Relaxed structures from a DFT study of CH3C(CH2)NH2 adsorbed on Ni-terminated δ-Ni2Si(100) (axes b < a < c)

They can include metastable forms and reference structures, such as a clean host or a free molecule. Learned potentials proposed many of the starting structures, and made any amorphous part.

A slab (C3H7NNi48Si24), relaxed in rev-vdW-DF2 with the first 32 atoms held:
83
Lattice="10.2355 0 0 -0.551 10.2207 0 0 0 22.5" pbc="T T F"
Ni 0.311 1.679 6
Ni 7.85 4.234 6
Ni 5.154 6.789 6
Ni 2.457 9.344 6
Ni 4.737 0.949 6.646
Ni 2.041 3.504 6.646
Ni 9.58 6.059 6.646
Ni 6.883 8.614 6.646
Si 9.008 0.055 6.872
Si 6.311 2.61 6.872
Si 3.615 5.165 6.872
Si 0.918 7.72 6.872
Si 2.542 1.332 7.232
Si -0.155 3.887 7.232
Si 7.384 6.443 7.232
Si 4.687 8.998 7.232
Ni 8.507 2.226 7.459
Ni 5.81 4.782 7.459
Ni 3.114 7.337 7.459
Ni 0.417 9.892 7.459
Ni 6.777 0.401 8.104
Ni 4.081 2.956 8.104
Ni 1.384 5.511 8.104
Ni 8.923 8.067 8.104
Ni 0.762 2.154 8.508
Ni 8.3 4.709 8.508
Ni 5.604 7.264 8.508
Ni 2.907 9.819 8.508
Ni 9.268 0.329 9.154
Ni 6.571 2.884 9.154
Ni 3.874 5.439 9.154
Ni 1.178 7.994 9.154
Si 9.833 6.324 9.246
Si 4.996 1.225 9.351
Si 2.308 3.77 9.358
Si 7.135 8.898 9.359
Si 8.733 2.458 9.795
Si 6.03 5.019 9.796
Si 3.348 7.571 9.78
Si 0.636 10.134 9.785
Ni 2.777 1.579 9.937
Ni 0.081 4.127 9.903
Ni 7.613 6.694 9.885
Ni 4.92 9.25 9.935
Ni 7.192 0.845 10.539
Ni 4.496 3.398 10.539
Ni 1.826 5.906 10.565
Ni 9.291 8.527 10.591
Ni 0.366 1.729 11.039
Ni 5.211 6.852 11.03
Ni 2.507 9.398 11.032
Ni 7.864 4.248 11.074
Ni 9.551 6.033 11.436
Ni 4.728 0.944 11.582
Ni 2.005 3.51 11.606
Ni 6.887 8.577 11.606
Si 0.901 7.692 11.921
Ni 8.502 2.166 12.232
Si -0.187 3.887 12.221
Ni 5.744 4.779 12.228
Si 7.391 6.41 12.191
Ni 3.119 7.316 12.205
Ni 0.399 9.887 12.223
Si 2.534 1.333 12.267
Si 6.265 2.567 12.287
Si 4.687 8.996 12.27
Si 8.392 10.154 12.32
Si 3.491 5.093 12.373
Ni 6.745 0.376 12.9
Ni 4.054 2.923 12.909
Ni 1.253 5.581 12.956
Ni 9.04 7.899 13.018
H 8.57 4.918 14.638
N 0.678 6.293 14.778
C 9.56 6.841 14.849
H 1.373 7.014 14.997
C 9.37 8.218 14.994
H -0.014 8.888 15.137
C 8.553 5.812 15.28
H 7.537 6.226 15.27
H 8.412 8.576 15.377
H 0.782 5.535 15.462
H 8.782 5.489 16.314

A slab (C3H7NNi48Si24), relaxed in rev-vdW-DF2 with the first 32 atoms held:
83
Lattice="10.2355 0 0 -0.551 10.2207 0 0 0 22.5" pbc="T T F"
Ni 0.311 1.679 6
Ni 7.85 4.234 6
Ni 5.154 6.789 6
Ni 2.457 9.344 6
Ni 4.737 0.949 6.646
Ni 2.041 3.504 6.646
Ni 9.58 6.059 6.646
Ni 6.883 8.614 6.646
Si 9.008 0.055 6.872
Si 6.311 2.61 6.872
Si 3.615 5.165 6.872
Si 0.918 7.72 6.872
Si 2.542 1.332 7.232
Si -0.155 3.887 7.232
Si 7.384 6.443 7.232
Si 4.687 8.998 7.232
Ni 8.507 2.226 7.459
Ni 5.81 4.782 7.459
Ni 3.114 7.337 7.459
Ni 0.417 9.892 7.459
Ni 6.777 0.401 8.104
Ni 4.081 2.956 8.104
Ni 1.384 5.511 8.104
Ni 8.923 8.067 8.104
Ni 0.762 2.154 8.508
Ni 8.3 4.709 8.508
Ni 5.604 7.264 8.508
Ni 2.907 9.819 8.508
Ni 9.268 0.329 9.154
Ni 6.571 2.884 9.154
Ni 3.874 5.439 9.154
Ni 1.178 7.994 9.154
Si 2.295 3.771 9.254
Si 5.006 1.215 9.354
Si 9.831 6.343 9.353
Si 7.142 8.889 9.351
Si 8.725 2.463 9.796
Si 6.041 5.015 9.781
Si 3.333 7.577 9.78
Si 0.64 10.126 9.795
Ni 2.78 1.573 9.893
Ni 0.072 4.138 9.886
Ni 7.616 6.692 9.938
Ni 4.923 9.245 9.935
Ni 7.196 0.842 10.541
Ni 9.338 8.508 10.539
Ni 4.519 3.354 10.571
Ni 1.754 5.964 10.593
Ni 7.902 4.292 11.036
Ni 5.2 6.839 11.038
Ni 2.507 9.401 11.029
Ni 0.323 1.694 11.072
Ni 2.006 3.467 11.442
Ni 4.708 0.953 11.599
Ni 9.584 6.026 11.599
Ni 6.872 8.606 11.583
Si 3.582 5.129 11.951
Si 2.514 1.317 12.202
Ni 8.444 2.221 12.235
Si -0.157 3.859 12.193
Ni 5.805 4.759 12.21
Ni 3.088 7.335 12.198
Ni 0.406 9.833 12.234
Si 8.954 0.006 12.291
Si 7.379 6.435 12.269
Si 0.85 7.605 12.323
Si 4.678 8.997 12.263
Si 6.193 2.54 12.366
Ni 6.745 0.367 12.911
Ni 8.888 8.039 12.903
Ni 3.948 3.01 12.955
Ni 1.456 5.376 13.022
H 4.384 5.959 14.743
N 3.155 3.557 14.761
C 2.509 4.871 14.836
H 2.482 2.819 14.991
C 1.118 4.947 14.977
H 0.524 4.04 15.11
H 2.982 6.936 15.237
C 3.446 5.945 15.319
H 3.915 3.51 15.449
H 0.68 5.863 15.379
H 3.695 5.762 16.382
